Relaxed structures: Fm-3m Ni(111) on P63/mmc Ta4AlC3(0001)

7 cells of Ni(111) on 4 of Ta4AlC3(0001), with [3-1-2] along [11-20]; the film is strained by −3.9% and −3.9% in the plane and +4.3% along its normal. The learned potential PET-MAD placed the film on the substrate, for up to three pairs of terminations. DFT then relaxed up to 6 Å on each side of the interface, with the rest of the substrate held and the rest of the film rigid, and the same atoms of each slab alone.

The interface (Al4C12Ni42Ta16), relaxed in r2SCAN+rVV10:
74
Lattice="6.2369 0 0 -3.1185 5.4013 0 0 0 35.84" pbc="T T F"
Al 1.56 0.896 6.708
Al 4.678 0.896 6.708
Al 0 3.596 6.708
Al 3.119 3.596 6.708
Ta 3.115 0.004 8.902
Ta 6.233 0.004 8.902
Ta 1.556 2.704 8.902
Ta 4.674 2.704 8.902
C -0.002 1.801 10.095
C 3.116 1.801 10.095
C -1.561 4.502 10.095
C 1.557 4.502 10.095
Ta 1.558 0.899 11.381
Ta 4.677 0.899 11.381
Ta -0.001 3.6 11.381
Ta 3.117 3.6 11.381
C 3.118 0 12.698
C 1.559 2.7 12.698
C 4.676 2.7 12.699
C 3.117 5.401 12.696
Ta 0.003 1.8 14.037
Ta 3.119 1.799 14.045
Ta -1.56 4.499 14.036
Ta 1.558 4.503 14.038
C 1.562 0.91 15.324
C 4.666 0.899 15.324
C -0.001 3.601 15.297
C 3.123 3.592 15.325
Ta 6.235 0.001 16.504
Ta -1.527 2.693 16.533
Ta 1.546 2.733 16.534
Ta -0.026 5.376 16.534
Ni -0.001 3.599 18.622
Ni 2.201 4.356 18.649
Ni -0.448 1.313 18.652
Ni -1.759 5.129 18.651
Ni 3.599 0.541 18.849
Ni 1.786 2.008 18.849
Ni 3.965 2.845 18.848
Ni 0 0.002 20.753
Ni 0.438 2.317 20.808
Ni -1.332 3.865 20.807
Ni 0.894 4.624 20.807
Ni 2.232 0.757 20.86
Ni 4.466 1.557 20.859
Ni 2.657 3.092 20.859
Ni 4.906 0.26 22.857
Ni 0.888 1.032 22.857
Ni 3.12 1.806 22.882
Ni -0.887 2.581 22.873
Ni 1.333 3.35 22.873
Ni 3.565 4.126 22.856
Ni -0.443 4.888 22.873
Ni 3.567 0.526 24.912
Ni -0.443 1.297 24.912
Ni 1.785 2.069 24.912
Ni 4.012 2.841 24.912
Ni 0.003 3.612 24.912
Ni 2.23 4.384 24.912
Ni -1.779 5.155 24.912
Ni 0.003 0.011 27.001
Ni 2.23 0.783 27.001
Ni 4.457 1.555 27.001
Ni 0.448 2.326 27.001
Ni 2.675 3.098 27.001
Ni -1.334 3.869 27.001
Ni 0.894 4.641 27.001
Ni 4.903 0.269 29.089
Ni 0.894 1.04 29.089
Ni 3.121 1.812 29.089
Ni -0.888 2.583 29.089
Ni 1.339 3.355 29.089
Ni 3.567 4.127 29.089
Ni -0.443 4.898 29.089

The strained slab of Fm-3m Ni(111) alone (Ni42), relaxed in r2SCAN+rVV10:
42
Lattice="6.2369 0 0 -3.1185 5.4013 0 0 0 24" pbc="T T F"
Ni 3.561 0.515 6.908
Ni -0.449 1.287 6.908
Ni 1.779 2.059 6.908
Ni 4.006 2.83 6.908
Ni -0.003 3.602 6.908
Ni 2.224 4.374 6.908
Ni -1.785 5.145 6.908
Ni 0 0.003 8.942
Ni 2.228 0.775 8.942
Ni 4.455 1.547 8.942
Ni 0.446 2.318 8.942
Ni 2.673 3.09 8.942
Ni -1.336 3.861 8.942
Ni 0.891 4.633 8.942
Ni 4.9 0.259 10.992
Ni 0.891 1.031 10.992
Ni 3.118 1.802 10.992
Ni -0.891 2.574 10.992
Ni 1.336 3.345 10.992
Ni 3.564 4.117 10.992
Ni -0.446 4.889 10.992
Ni 3.562 0.516 13.044
Ni -0.447 1.287 13.044
Ni 1.781 2.059 13.044
Ni 4.008 2.831 13.044
Ni -0.001 3.602 13.044
Ni 2.226 4.374 13.044
Ni -1.783 5.145 13.044
Ni 6.236 0.001 15.133
Ni 2.226 0.773 15.133
Ni 4.454 1.545 15.133
Ni 0.444 2.316 15.133
Ni 2.671 3.088 15.133
Ni -1.338 3.859 15.133
Ni 0.89 4.631 15.133
Ni 4.899 0.259 17.222
Ni 0.89 1.03 17.222
Ni 3.117 1.802 17.222
Ni -0.892 2.573 17.222
Ni 1.335 3.345 17.222
Ni 3.562 4.117 17.222
Ni -0.447 4.888 17.222

The interface (Al4C12Ni42Ta16), relaxed in r2SCAN+rVV10:
74
Lattice="6.2369 0 0 -3.1185 5.4013 0 0 0 35.84" pbc="T T F"
Ta 0.001 0.004 6.793
Ta 3.12 0.004 6.793
Ta -1.558 2.704 6.793
Ta 1.56 2.704 6.793
C 1.562 0.903 7.994
C 4.68 0.903 7.994
C 0.003 3.604 7.994
C 3.121 3.604 7.994
Ta 0.004 1.803 9.277
Ta 3.123 1.803 9.277
Ta -1.555 4.503 9.277
Ta 1.563 4.503 9.277
C 0.002 0 10.602
C 3.121 0 10.602
C -1.557 2.7 10.602
C 1.561 2.7 10.602
Ta 1.56 0.902 11.935
Ta 4.676 0.902 11.935
Ta 0 3.602 11.935
Ta 3.118 3.6 11.936
C 0.008 1.803 13.214
C 3.12 1.801 13.22
C -1.559 4.495 13.214
C 1.556 4.506 13.214
Ta 3.115 0 14.415
Ta -1.553 2.693 14.415
Ta 1.567 2.706 14.416
Ta -3.115 5.401 14.403
Al 4.639 0.718 16.671
Al 1.421 1.027 16.672
Al 0.001 3.604 16.66
Al 3.298 3.655 16.672
Ni 6.23 0.004 18.524
Ni 0.443 2.309 18.683
Ni -1.353 3.863 18.68
Ni 0.889 4.644 18.685
Ni 2.257 0.761 18.816
Ni 4.441 1.589 18.811
Ni 2.634 3.066 18.813
Ni 4.904 0.266 20.761
Ni 0.88 1.032 20.763
Ni -0.89 2.594 20.804
Ni 1.318 3.354 20.805
Ni 3.556 4.134 20.76
Ni -0.444 4.886 20.806
Ni 3.113 1.811 20.851
Ni 3.565 0.524 22.843
Ni -0.447 1.298 22.826
Ni 1.774 2.07 22.843
Ni 4.008 2.849 22.842
Ni 2.226 4.389 22.826
Ni -1.787 5.158 22.826
Ni -0.003 3.615 22.852
Ni -0.002 0.019 24.88
Ni 2.225 0.791 24.88
Ni 4.453 1.562 24.88
Ni 0.443 2.334 24.88
Ni 2.671 3.106 24.88
Ni -1.339 3.877 24.88
Ni 0.889 4.649 24.88
Ni 4.898 0.276 26.969
Ni 0.889 1.048 26.969
Ni 3.116 1.819 26.969
Ni -0.893 2.591 26.969
Ni 1.334 3.363 26.969
Ni 3.562 4.134 26.969
Ni -0.448 4.906 26.969
Ni 3.562 0.533 29.058
Ni -0.448 1.305 29.058
Ni 1.78 2.077 29.058
Ni 4.007 2.848 29.058
Ni -0.002 3.62 29.058
Ni 2.225 4.392 29.058
Ni -1.784 5.163 29.058
